Relaxed structures from a DFT study of interstitial H at the Si core of the basal 30° Shockley partial in SiC (P63mc)

They can include metastable forms and reference structures, such as a clean host or a free molecule. Learned potentials proposed many of the starting structures, and made any amorphous part.

The defect in the perfect supercell (C448HSi448, charge -1), relaxed in r2SCAN:
897
Lattice="18.6574 -20.1532 -1.5388 18.6574 20.1532 1.5388 0 0 12.3107" pbc="T T T"
Si 17.769 -17.631 -0.001
C 17.769 -15.734 -0.001
Si 15.992 -15.114 -0.001
Si 21.323 -15.115 0
C 15.992 -13.223 0
C 21.324 -13.224 -0.001
Si 14.216 -12.595 0
Si 19.547 -12.595 0
Si 24.878 -12.595 0
C 14.216 -10.699 0
C 19.547 -10.699 0
C 24.878 -10.7 0
Si 10.661 -10.077 0
Si 15.993 -10.076 0
Si 21.324 -10.077 0
Si 26.655 -10.077 0
C 10.662 -8.188 0
C 15.993 -8.187 0
C 21.324 -8.187 0
C 26.654 -8.188 0
Si 7.107 -7.557 0
Si 12.438 -7.557 0
Si 17.77 -7.557 0
Si 23.101 -7.557 0
Si 28.433 -7.556 0
C 7.109 -5.663 0
C 12.439 -5.662 0
C 17.77 -5.662 0
C 23.1 -5.662 0
C 28.43 -5.663 -0.001
Si 5.33 -5.038 0
Si 10.661 -5.039 0
Si 15.993 -5.039 0
Si 21.324 -5.039 0
Si 26.656 -5.039 0
Si 31.99 -5.035 0.001
C 10.663 -3.15 0
C 15.993 -3.15 0
C 21.323 -3.15 0
C 26.653 -3.15 -0.001
C 5.336 -3.15 -0.002
C 31.988 -3.148 0.003
Si 3.556 -2.52 0
Si 8.884 -2.519 0.001
Si 14.216 -2.519 0
Si 19.547 -2.519 0
Si 24.878 -2.519 -0.001
Si 30.213 -2.52 0.001
C 3.557 -0.623 -0.001
C 8.887 -0.624 0
C 14.216 -0.625 0
C 19.547 -0.625 0
C 24.877 -0.624 0
C 30.207 -0.624 -0.001
C 35.539 -0.621 -0.002
Si 0.001 -0.004 0.002
Si 5.33 -0.002 0
Si 10.662 -0.001 0
Si 15.993 -0.001 0
Si 21.324 -0.001 0
Si 26.655 -0.001 0
Si 31.987 -0.003 0
Si 18.658 -20.147 1.54
C 18.66 -18.254 1.536
Si 20.436 -17.631 1.539
C 15.103 -15.734 1.538
C 20.436 -15.734 1.538
Si 18.658 -15.114 1.538
C 13.327 -13.224 1.539
C 18.658 -13.223 1.539
C 23.99 -13.225 1.538
Si 16.881 -12.595 1.539
Si 22.212 -12.595 1.538
C 11.55 -10.7 1.539
C 16.881 -10.699 1.539
C 22.213 -10.699 1.539
Si 13.327 -10.077 1.539
Si 18.658 -10.077 1.539
Si 23.99 -10.077 1.538
C 7.996 -8.188 1.539
C 13.327 -8.188 1.539
C 18.658 -8.187 1.539
C 23.989 -8.188 1.539
C 29.319 -8.189 1.539
Si 9.772 -7.557 1.539
Si 15.104 -7.557 1.539
Si 20.435 -7.557 1.539
Si 25.767 -7.557 1.539
C 9.774 -5.662 1.539
C 15.104 -5.662 1.539
C 20.435 -5.662 1.539
C 25.766 -5.662 1.539
C 31.095 -5.663 1.538
Si 7.995 -5.038 1.539
Si 13.327 -5.039 1.539
Si 18.658 -5.039 1.539
Si 23.99 -5.039 1.539
Si 29.321 -5.038 1.538
C 13.328 -3.15 1.539
C 18.658 -3.15 1.539
C 23.988 -3.15 1.539
C 7.997 -3.15 1.539
C 29.316 -3.15 1.537
Si 6.216 -2.519 1.541
Si 11.55 -2.519 1.539
Si 16.881 -2.519 1.539
Si 22.213 -2.519 1.539
Si 27.543 -2.519 1.538
Si 32.892 -2.521 1.546
C 0.891 -0.628 1.537
C 6.222 -0.624 1.538
C 11.551 -0.625 1.539
C 16.881 -0.625 1.539
C 22.212 -0.625 1.539
C 27.541 -0.624 1.538
C 32.871 -0.622 1.538
Si 2.664 -0.004 1.54
Si 7.996 -0.001 1.539
Si 13.327 -0.001 1.539
Si 18.658 -0.001 1.539
Si 23.989 -0.001 1.539
Si 29.321 -0.001 1.539
Si 34.649 0.005 1.534
C 2.667 1.89 1.539
C 7.998 1.888 1.539
C 13.328 1.887 1.539
C 18.658 1.887 1.539
C 23.989 1.888 1.539
C 29.319 1.889 1.539
C 34.647 1.899 1.534
Si 4.442 2.518 1.539
Si 9.773 2.519 1.539
Si 15.104 2.518 1.539
Si 20.435 2.518 1.539
Si 25.766 2.519 1.539
Si 31.098 2.518 1.539
C 4.444 4.415 1.539
C 9.774 4.414 1.539
C 15.104 4.412 1.539
C 20.435 4.412 1.539
C 25.765 4.414 1.539
C 31.096 4.416 1.539
Si 7.997 5.038 1.539
Si 13.328 5.037 1.539
Si 18.658 5.037 1.539
Si 23.989 5.037 1.539
Si 29.32 5.037 1.539
C 7.998 6.927 1.539
C 13.328 6.925 1.539
C 18.658 6.923 1.539
C 23.989 6.925 1.539
C 29.319 6.927 1.539
Si 11.551 7.558 1.539
Si 16.882 7.557 1.539
Si 22.212 7.557 1.539
Si 27.542 7.558 1.539
C 16.882 9.449 1.538
C 22.212 9.45 1.538
C 11.551 9.452 1.539
C 27.542 9.452 1.539
Si 13.329 10.078 1.539
Si 18.659 10.075 1.538
Si 23.988 10.076 1.539
C 13.328 11.964 1.539
C 18.659 11.96 1.538
C 23.989 11.964 1.539
Si 15.107 12.6 1.54
Si 20.434 12.597 1.539
C 15.107 14.493 1.541
C 20.435 14.489 1.539
Si 18.655 15.116 1.54
C 18.659 17.003 1.531
Si 16.879 17.632 1.555
Si 17.77 -17.632 3.078
C 17.77 -15.734 3.078
Si 15.992 -15.114 3.078
Si 21.324 -15.114 3.077
C 15.993 -13.224 3.078
C 21.324 -13.224 3.077
Si 14.216 -12.595 3.078
Si 19.547 -12.595 3.077
Si 24.878 -12.595 3.077
C 14.216 -10.699 3.078
C 19.547 -10.699 3.078
C 24.878 -10.7 3.077
Si 10.661 -10.076 3.078
Si 15.993 -10.076 3.078
Si 21.324 -10.076 3.077
Si 26.655 -10.077 3.078
C 10.662 -8.188 3.078
C 15.993 -8.187 3.078
C 21.324 -8.187 3.077
C 26.654 -8.188 3.078
Si 7.106 -7.556 3.078
Si 12.438 -7.557 3.078
Si 17.77 -7.557 3.078
Si 23.101 -7.557 3.077
Si 28.433 -7.557 3.078
C 7.107 -5.662 3.078
C 12.439 -5.662 3.078
C 17.77 -5.662 3.078
C 23.1 -5.662 3.077
C 28.431 -5.662 3.077
Si 5.327 -5.036 3.079
Si 10.661 -5.039 3.078
Si 15.993 -5.039 3.078
Si 21.324 -5.039 3.077
Si 26.656 -5.038 3.078
Si 31.988 -5.038 3.076
C 10.662 -3.15 3.078
C 15.993 -3.15 3.078
C 21.323 -3.15 3.078
C 31.974 -3.15 3.073
C 5.328 -3.148 3.078
C 26.653 -3.15 3.077
Si 3.537 -2.521 3.09
Si 8.883 -2.519 3.078
Si 14.216 -2.519 3.078
Si 19.547 -2.519 3.077
Si 24.878 -2.519 3.077
Si 30.208 -2.52 3.075
C 3.558 -0.622 3.076
C 8.886 -0.624 3.078
C 14.216 -0.625 3.078
C 19.547 -0.625 3.077
C 24.877 -0.624 3.078
C 30.206 -0.624 3.077
C 35.53 -0.595 3.063
Si 5.329 -0.002 3.077
Si 10.661 -0.001 3.078
Si 15.993 -0.001 3.078
Si 21.324 -0.001 3.078
Si 26.655 -0.001 3.078
Si 31.988 -0.004 3.078
C 5.333 1.89 3.077
C 10.663 1.888 3.078
C 15.993 1.887 3.078
C 21.323 1.887 3.078
C 26.654 1.888 3.078
C 31.984 1.89 3.077
Si 7.108 2.519 3.077
Si 12.439 2.519 3.078
Si 17.77 2.518 3.078
Si 23.101 2.519 3.078
Si 28.432 2.519 3.078
Si 33.762 2.522 3.076
C 7.11 4.415 3.077
C 12.439 4.413 3.078
C 17.77 4.412 3.077
C 23.1 4.413 3.078
C 28.431 4.414 3.078
Si 5.332 5.039 3.077
Si 10.662 5.037 3.078
Si 15.993 5.037 3.078
Si 21.324 5.037 3.078
Si 26.655 5.037 3.078
Si 31.985 5.038 3.078
C 10.662 6.926 3.078
C 15.993 6.924 3.078
C 21.324 6.924 3.077
C 26.654 6.926 3.078
Si 8.886 7.558 3.078
Si 14.216 7.557 3.078
Si 19.547 7.557 3.078
Si 24.877 7.558 3.078
Si 30.208 7.558 3.078
C 14.215 9.449 3.078
C 19.547 9.449 3.077
C 8.886 9.452 3.078
C 24.877 9.452 3.078
Si 10.663 10.077 3.078
Si 15.993 10.074 3.077
Si 21.323 10.075 3.077
Si 26.653 10.077 3.078
C 15.992 11.957 3.076
C 21.325 11.961 3.077
Si 12.441 12.597 3.077
Si 17.768 12.594 3.076
Si 23.099 12.597 3.078
C 17.767 14.478 3.073
C 23.102 14.49 3.077
Si 15.998 15.132 3.084
Si 21.322 15.116 3.08
C 16.007 17.015 3.102
C 21.333 17.003 3.072
Si 19.551 17.621 3.069
Si 18.658 -20.147 4.616
C 18.66 -18.254 4.619
Si 20.436 -17.631 4.616
C 15.103 -15.734 4.617
C 20.436 -15.734 4.617
Si 18.658 -15.114 4.617
C 13.327 -13.224 4.617
C 18.658 -13.224 4.616
C 23.99 -13.225 4.617
Si 16.881 -12.595 4.616
Si 22.212 -12.595 4.616
C 11.55 -10.7 4.616
C 16.881 -10.699 4.616
C 22.213 -10.699 4.616
Si 13.327 -10.077 4.616
Si 18.658 -10.076 4.616
Si 23.99 -10.077 4.616
C 7.996 -8.188 4.616
C 13.327 -8.188 4.616
C 18.658 -8.187 4.616
C 23.989 -8.188 4.616
C 29.32 -8.189 4.617
Si 9.772 -7.557 4.616
Si 15.104 -7.557 4.616
Si 20.435 -7.557 4.616
Si 25.767 -7.557 4.616
C 9.773 -5.662 4.616
C 15.104 -5.662 4.616
C 20.435 -5.662 4.616
C 25.766 -5.662 4.616
C 31.096 -5.664 4.617
Si 7.994 -5.038 4.616
Si 13.327 -5.039 4.617
Si 18.658 -5.039 4.616
Si 23.99 -5.039 4.616
Si 29.322 -5.038 4.617
C 13.328 -3.15 4.617
C 18.658 -3.15 4.616
C 23.988 -3.15 4.616
C 7.996 -3.15 4.616
C 29.317 -3.149 4.617
Si 6.214 -2.52 4.616
Si 11.55 -2.519 4.617
Si 16.881 -2.519 4.616
Si 22.213 -2.519 4.616
Si 27.544 -2.519 4.616
Si 32.863 -2.532 4.617
C 0.907 -0.595 4.617
C 6.221 -0.624 4.616
C 11.551 -0.625 4.616
C 16.881 -0.625 4.616
C 22.212 -0.625 4.616
C 27.541 -0.624 4.617
C 32.87 -0.628 4.616
Si 2.671 0.006 4.616
Si 7.995 -0.001 4.616
Si 13.327 -0.001 4.617
Si 18.658 -0.001 4.616
Si 23.99 -0.001 4.616
Si 29.321 -0.002 4.617
Si 34.651 0.006 4.616
C 2.673 1.899 4.616
C 7.998 1.889 4.616
C 13.328 1.887 4.616
C 18.658 1.887 4.616
C 23.989 1.888 4.616
C 29.319 1.889 4.617
C 34.647 1.899 4.616
Si 4.444 2.523 4.616
Si 9.773 2.519 4.616
Si 15.104 2.518 4.616
Si 20.435 2.518 4.616
Si 25.767 2.519 4.616
Si 31.098 2.518 4.616
C 4.446 4.419 4.616
C 9.774 4.414 4.616
C 15.104 4.412 4.616
C 20.435 4.412 4.616
C 25.766 4.413 4.616
C 31.096 4.416 4.617
Si 7.997 5.038 4.616
Si 13.328 5.037 4.617
Si 18.658 5.037 4.616
Si 23.989 5.037 4.616
Si 29.32 5.037 4.617
C 7.997 6.927 4.616
C 13.327 6.924 4.617
C 18.658 6.923 4.616
C 23.989 6.925 4.616
C 29.319 6.927 4.617
Si 11.551 7.557 4.617
Si 16.881 7.557 4.617
Si 22.212 7.557 4.616
Si 27.542 7.558 4.617
C 16.881 9.448 4.616
C 22.212 9.449 4.616
C 11.55 9.45 4.617
C 27.542 9.453 4.617
Si 13.328 10.076 4.617
Si 18.658 10.076 4.617
Si 23.988 10.077 4.617
C 13.326 11.961 4.616
C 18.659 11.96 4.616
C 23.988 11.964 4.617
Si 15.105 12.594 4.614
Si 20.437 12.594 4.617
C 15.101 14.479 4.611
C 20.441 14.479 4.616
Si 18.664 15.103 4.606
C 18.688 16.955 4.565
Si 16.937 17.658 4.712
Si 3.537 -2.521 6.143
Si 17.769 -17.631 6.156
C 17.769 -15.734 6.156
Si 15.992 -15.114 6.156
Si 21.323 -15.115 6.155
C 15.993 -13.223 6.156
C 21.324 -13.224 6.155
Si 14.216 -12.595 6.155
Si 19.547 -12.595 6.155
Si 24.878 -12.595 6.155
C 14.216 -10.699 6.155
C 19.547 -10.699 6.155
C 24.878 -10.7 6.155
Si 10.661 -10.076 6.155
Si 15.993 -10.076 6.155
Si 21.324 -10.077 6.155
Si 26.655 -10.077 6.155
C 10.662 -8.188 6.155
C 15.993 -8.187 6.155
C 21.324 -8.187 6.155
C 26.654 -8.188 6.155
Si 7.106 -7.556 6.155
Si 12.438 -7.557 6.155
Si 17.77 -7.557 6.155
Si 23.101 -7.557 6.155
Si 28.433 -7.557 6.155
C 7.108 -5.662 6.155
C 12.439 -5.662 6.155
C 17.77 -5.662 6.155
C 23.1 -5.662 6.155
C 28.431 -5.662 6.156
Si 5.327 -5.036 6.153
Si 10.661 -5.039 6.155
Si 15.993 -5.039 6.155
Si 21.324 -5.039 6.155
Si 26.656 -5.038 6.155
Si 31.988 -5.038 6.157
C 10.662 -3.15 6.155
C 15.993 -3.15 6.155
C 21.323 -3.15 6.155
C 31.974 -3.15 6.161
C 5.328 -3.148 6.155
C 26.653 -3.15 6.156
Si 8.883 -2.519 6.155
Si 14.216 -2.519 6.155
Si 19.547 -2.519 6.155
Si 24.878 -2.519 6.155
Si 30.208 -2.52 6.158
C 3.558 -0.622 6.156
C 8.886 -0.624 6.155
C 14.216 -0.625 6.155
C 19.547 -0.625 6.155
C 24.877 -0.624 6.155
C 30.206 -0.624 6.156
C 35.53 -0.596 6.17
Si 5.329 -0.002 6.156
Si 10.661 -0.001 6.155
Si 15.993 -0.001 6.155
Si 21.324 -0.001 6.155
Si 26.655 -0.001 6.155
Si 31.988 -0.004 6.155
C 5.333 1.89 6.155
C 10.663 1.888 6.155
C 15.993 1.887 6.155
C 21.323 1.887 6.155
C 26.654 1.888 6.155
C 31.984 1.89 6.155
Si 7.108 2.519 6.155
Si 12.439 2.519 6.155
Si 17.77 2.518 6.155
Si 23.101 2.519 6.155
Si 28.432 2.519 6.155
Si 33.762 2.522 6.157
C 7.11 4.415 6.155
C 12.439 4.413 6.155
C 17.77 4.412 6.155
C 23.1 4.413 6.155
C 28.431 4.414 6.155
Si 5.332 5.039 6.155
Si 10.662 5.037 6.155
Si 15.993 5.037 6.155
Si 21.324 5.037 6.155
Si 26.655 5.037 6.155
Si 31.985 5.038 6.155
C 10.662 6.925 6.155
C 15.993 6.924 6.155
C 21.324 6.924 6.155
C 26.654 6.926 6.155
Si 8.886 7.558 6.155
Si 14.216 7.557 6.155
Si 19.547 7.557 6.155
Si 24.877 7.558 6.155
Si 30.208 7.558 6.155
C 14.216 9.449 6.155
C 19.547 9.448 6.155
C 8.885 9.452 6.155
C 24.877 9.452 6.155
Si 10.663 10.077 6.155
Si 15.993 10.076 6.155
Si 21.324 10.074 6.155
Si 26.653 10.077 6.155
C 15.992 11.96 6.155
C 21.325 11.957 6.155
Si 12.441 12.596 6.155
Si 17.77 12.597 6.155
Si 23.097 12.599 6.155
C 17.77 14.486 6.155
C 23.097 14.492 6.155
Si 15.981 15.103 6.155
Si 21.313 15.132 6.155
C 15.933 16.956 6.156
C 21.294 17.015 6.155
Si 19.432 17.659 6.155
H 17.77 18.23 6.155
Si 16.936 17.657 7.599
C 18.658 -18.263 7.694
Si 20.434 -17.635 7.694
C 15.103 -15.734 7.696
C 20.435 -15.737 7.694
Si 18.658 -15.115 7.694
C 13.327 -13.224 7.694
C 18.659 -13.224 7.694
C 23.99 -13.226 7.694
Si 16.882 -12.594 7.694
Si 22.212 -12.595 7.694
C 11.55 -10.7 7.694
C 16.881 -10.699 7.694
C 22.213 -10.699 7.694
Si 13.327 -10.076 7.694
Si 18.659 -10.076 7.694
Si 23.99 -10.077 7.694
C 7.996 -8.188 7.694
C 13.327 -8.188 7.694
C 18.658 -8.187 7.694
C 23.989 -8.188 7.694
C 29.319 -8.189 7.694
Si 9.772 -7.557 7.694
Si 15.104 -7.557 7.694
Si 20.435 -7.557 7.694
Si 25.767 -7.557 7.694
C 9.774 -5.662 7.694
C 15.104 -5.662 7.694
C 20.435 -5.662 7.694
C 25.766 -5.662 7.694
C 31.095 -5.663 7.696
Si 7.995 -5.038 7.694
Si 13.327 -5.039 7.694
Si 18.658 -5.039 7.694
Si 23.99 -5.039 7.694
Si 29.321 -5.038 7.695
C 13.328 -3.15 7.694
C 18.658 -3.15 7.694
C 23.988 -3.15 7.694
C 7.997 -3.15 7.694
C 29.316 -3.15 7.696
Si 6.216 -2.519 7.692
Si 11.55 -2.519 7.694
Si 16.881 -2.519 7.694
Si 22.213 -2.519 7.694
Si 27.543 -2.519 7.695
Si 32.892 -2.521 7.688
C 0.891 -0.628 7.696
C 6.222 -0.624 7.694
C 11.551 -0.625 7.694
C 16.881 -0.625 7.694
C 22.212 -0.625 7.694
C 27.541 -0.624 7.695
C 32.871 -0.622 7.695
Si 2.664 -0.004 7.693
Si 7.996 -0.001 7.694
Si 13.327 -0.001 7.694
Si 18.658 -0.001 7.694
Si 23.989 -0.001 7.694
Si 29.321 -0.001 7.694
Si 34.649 0.005 7.699
C 2.667 1.89 7.694
C 7.998 1.888 7.694
C 13.328 1.887 7.694
C 18.658 1.887 7.694
C 23.989 1.888 7.694
C 29.319 1.889 7.694
C 34.647 1.899 7.699
Si 4.442 2.518 7.694
Si 9.773 2.519 7.694
Si 15.104 2.518 7.694
Si 20.435 2.518 7.694
Si 25.766 2.519 7.694
Si 31.098 2.518 7.694
C 4.444 4.415 7.694
C 9.774 4.414 7.694
C 15.104 4.412 7.694
C 20.435 4.412 7.694
C 25.765 4.414 7.694
C 31.096 4.416 7.694
Si 7.997 5.038 7.694
Si 13.328 5.037 7.694
Si 18.658 5.037 7.694
Si 23.989 5.037 7.694
Si 29.32 5.037 7.694
C 7.997 6.927 7.694
C 13.328 6.924 7.694
C 18.658 6.923 7.694
C 23.989 6.925 7.694
C 29.319 6.927 7.694
Si 11.551 7.557 7.694
Si 16.881 7.557 7.694
Si 22.212 7.557 7.694
Si 27.542 7.558 7.694
C 16.881 9.448 7.694
C 22.212 9.449 7.695
C 11.55 9.45 7.694
C 27.542 9.453 7.694
Si 13.328 10.076 7.694
Si 18.658 10.076 7.694
Si 23.988 10.077 7.694
C 13.326 11.961 7.695
C 18.659 11.96 7.695
C 23.988 11.964 7.694
Si 15.105 12.594 7.697
Si 20.437 12.593 7.693
C 15.101 14.479 7.7
C 20.441 14.479 7.694
Si 18.663 15.103 7.705
C 18.688 16.955 7.746
Si 17.769 -17.635 9.233
C 17.769 -15.737 9.233
Si 15.992 -15.113 9.233
Si 21.323 -15.116 9.233
C 15.993 -13.223 9.233
C 21.324 -13.225 9.233
Si 14.216 -12.595 9.233
Si 19.547 -12.595 9.233
Si 24.878 -12.595 9.233
C 14.216 -10.699 9.233
C 19.547 -10.699 9.233
C 24.878 -10.7 9.233
Si 10.661 -10.076 9.233
Si 15.993 -10.076 9.233
Si 21.324 -10.076 9.233
Si 26.655 -10.077 9.233
C 10.662 -8.188 9.233
C 15.993 -8.187 9.233
C 21.324 -8.187 9.233
C 26.654 -8.188 9.233
Si 7.107 -7.557 9.233
Si 12.438 -7.557 9.233
Si 17.77 -7.557 9.233
Si 23.101 -7.557 9.233
Si 28.433 -7.557 9.233
C 7.109 -5.663 9.233
C 12.439 -5.662 9.233
C 17.77 -5.662 9.233
C 23.1 -5.662 9.233
C 28.43 -5.663 9.234
Si 5.33 -5.038 9.233
Si 10.661 -5.039 9.233
Si 15.993 -5.039 9.233
Si 21.324 -5.039 9.233
Si 26.656 -5.039 9.233
Si 31.99 -5.035 9.232
C 10.663 -3.15 9.233
C 15.993 -3.15 9.233
C 21.323 -3.15 9.233
C 26.653 -3.15 9.234
C 5.336 -3.15 9.235
C 31.987 -3.148 9.231
Si 3.556 -2.52 9.233
Si 8.884 -2.519 9.232
Si 14.216 -2.519 9.233
Si 19.547 -2.519 9.233
Si 24.878 -2.519 9.233
Si 30.213 -2.52 9.232
C 3.557 -0.623 9.234
C 8.887 -0.624 9.233
C 14.216 -0.625 9.233
C 19.547 -0.625 9.233
C 24.877 -0.624 9.233
C 30.207 -0.624 9.234
C 35.539 -0.621 9.234
Si 0.001 -0.004 9.231
Si 5.33 -0.002 9.233
Si 10.662 -0.001 9.233
Si 15.993 -0.001 9.233
Si 21.324 -0.001 9.233
Si 26.655 -0.001 9.233
Si 31.987 -0.003 9.232
C 5.332 1.889 9.233
C 10.663 1.888 9.233
C 15.993 1.887 9.233
C 21.323 1.887 9.233
C 26.654 1.888 9.233
C 31.984 1.89 9.234
Si 7.108 2.519 9.233
Si 12.439 2.519 9.233
Si 17.77 2.518 9.233
Si 23.101 2.519 9.233
Si 28.432 2.519 9.233
Si 33.761 2.522 9.235
C 7.109 4.415 9.233
C 12.439 4.413 9.233
C 17.77 4.412 9.233
C 23.1 4.413 9.233
C 28.43 4.414 9.233
Si 5.331 5.037 9.233
Si 10.662 5.037 9.233
Si 15.993 5.037 9.233
Si 21.324 5.037 9.233
Si 26.654 5.037 9.233
Si 31.984 5.039 9.233
C 10.662 6.926 9.233
C 15.993 6.924 9.233
C 21.324 6.924 9.233
C 26.654 6.926 9.233
Si 8.886 7.558 9.233
Si 14.216 7.557 9.233
Si 19.547 7.557 9.233
Si 24.877 7.558 9.233
Si 30.207 7.558 9.233
C 14.215 9.449 9.233
C 19.547 9.449 9.233
C 8.886 9.452 9.233
C 24.877 9.452 9.233
Si 10.663 10.077 9.233
Si 15.993 10.074 9.234
Si 21.323 10.075 9.233
Si 26.653 10.077 9.233
C 15.992 11.957 9.235
C 21.325 11.96 9.234
Si 12.441 12.597 9.233
Si 17.768 12.593 9.235
Si 23.099 12.597 9.233
C 17.767 14.478 9.238
C 23.102 14.49 9.234
Si 15.998 15.132 9.226
Si 21.322 15.116 9.231
C 16.007 17.015 9.209
C 21.333 17.003 9.239
Si 19.551 17.621 9.242
C 18.658 -18.263 10.772
Si 20.434 -17.635 10.772
C 15.103 -15.734 10.77
C 20.435 -15.737 10.772
Si 18.658 -15.115 10.771
C 13.327 -13.224 10.772
C 18.659 -13.224 10.771
C 23.989 -13.226 10.772
Si 16.882 -12.594 10.772
Si 22.212 -12.595 10.771
C 11.55 -10.7 10.772
C 16.881 -10.699 10.772
C 22.213 -10.699 10.772
Si 13.327 -10.076 10.772
Si 18.658 -10.076 10.772
Si 23.989 -10.077 10.771
C 7.997 -8.189 10.772
C 13.327 -8.188 10.772
C 18.658 -8.187 10.772
C 23.989 -8.188 10.772
C 29.32 -8.188 10.772
Si 9.773 -7.557 10.772
Si 15.104 -7.557 10.772
Si 20.435 -7.557 10.772
Si 25.767 -7.557 10.772
C 9.774 -5.663 10.772
C 15.104 -5.662 10.772
C 20.435 -5.662 10.772
C 25.765 -5.662 10.772
C 31.097 -5.662 10.772
Si 7.996 -5.038 10.772
Si 13.327 -5.039 10.772
Si 18.658 -5.039 10.772
Si 23.99 -5.039 10.772
Si 29.323 -5.038 10.772
C 13.328 -3.15 10.772
C 18.658 -3.15 10.772
C 23.988 -3.15 10.772
C 8 -3.15 10.772
C 29.32 -3.149 10.772
Si 6.221 -2.519 10.772
Si 11.55 -2.519 10.772
Si 16.881 -2.519 10.772
Si 22.212 -2.519 10.772
Si 27.545 -2.519 10.772
Si 32.878 -2.521 10.772
C 0.89 -0.623 10.772
C 6.222 -0.624 10.772
C 11.551 -0.625 10.772
C 16.881 -0.625 10.772
C 22.212 -0.625 10.772
C 27.541 -0.624 10.772
C 32.873 -0.623 10.772
Si 2.665 -0.003 10.772
Si 7.996 -0.001 10.772
Si 13.327 -0.001 10.772
Si 18.658 -0.001 10.772
Si 23.989 -0.001 10.772
Si 29.321 -0.002 10.772
Si 34.654 -0.003 10.772
C 2.667 1.889 10.772
C 7.998 1.889 10.772
C 13.328 1.887 10.772
C 18.658 1.887 10.772
C 23.988 1.888 10.772
C 29.318 1.889 10.772
C 34.649 1.891 10.772
Si 4.442 2.518 10.772
Si 9.773 2.519 10.772
Si 15.104 2.518 10.772
Si 20.435 2.518 10.772
Si 25.766 2.519 10.772
Si 31.097 2.519 10.772
C 4.444 4.415 10.772
C 9.774 4.414 10.772
C 15.104 4.412 10.772
C 20.435 4.412 10.772
C 25.765 4.414 10.772
C 31.095 4.416 10.772
Si 7.997 5.038 10.772
Si 13.328 5.037 10.772
Si 18.658 5.037 10.772
Si 23.989 5.037 10.772
Si 29.319 5.038 10.772
C 7.997 6.927 10.772
C 13.328 6.925 10.772
C 18.658 6.923 10.772
C 23.989 6.925 10.772
C 29.319 6.927 10.772
Si 11.551 7.558 10.772
Si 16.882 7.557 10.772
Si 22.212 7.557 10.772
Si 27.542 7.558 10.772
C 16.882 9.449 10.773
C 22.212 9.45 10.772
C 11.551 9.452 10.772
C 27.542 9.453 10.772
Si 13.329 10.078 10.772
Si 18.659 10.075 10.772
Si 23.988 10.076 10.772
C 13.328 11.964 10.772
C 18.659 11.96 10.773
C 23.989 11.964 10.772
Si 15.107 12.6 10.771
Si 20.434 12.597 10.771
C 15.107 14.493 10.77
C 20.435 14.489 10.772
Si 18.655 15.116 10.771
C 18.659 17.003 10.78
Si 16.879 17.632 10.756
C 5.332 1.889 12.31
C 10.663 1.888 12.311
C 15.993 1.887 12.311
C 21.323 1.887 12.311
C 26.654 1.888 12.311
C 31.984 1.89 12.31
Si 7.108 2.519 12.311
Si 12.439 2.519 12.311
Si 17.77 2.518 12.311
Si 23.101 2.519 12.311
Si 28.432 2.519 12.311
Si 33.762 2.523 12.309
C 7.109 4.415 12.311
C 12.439 4.413 12.311
C 17.77 4.412 12.311
C 23.1 4.413 12.311
C 28.43 4.414 12.311
Si 5.331 5.037 12.311
Si 10.662 5.038 12.311
Si 15.993 5.037 12.311
Si 21.324 5.037 12.311
Si 26.654 5.037 12.311
Si 31.984 5.039 12.31
C 10.663 6.926 12.311
C 15.993 6.924 12.311
C 21.324 6.924 12.311
C 26.654 6.926 12.311
Si 8.886 7.558 12.311
Si 14.216 7.558 12.311
Si 19.547 7.556 12.311
Si 24.877 7.558 12.311
Si 30.207 7.558 12.311
C 19.547 9.448 12.311
C 8.886 9.452 12.311
C 14.216 9.451 12.311
C 24.877 9.451 12.311
Si 10.664 10.077 12.311
Si 15.994 10.078 12.311
Si 21.323 10.076 12.311
Si 26.653 10.077 12.311
C 15.993 11.963 12.311
C 21.324 11.963 12.311
Si 12.442 12.598 12.311
Si 17.77 12.597 12.311
Si 23.099 12.597 12.311
C 17.77 14.488 12.311
C 23.101 14.49 12.311
Si 15.993 15.12 12.311
Si 21.321 15.116 12.311
C 15.996 17.006 12.311
C 21.326 17.004 12.311
Si 19.542 17.633 12.311
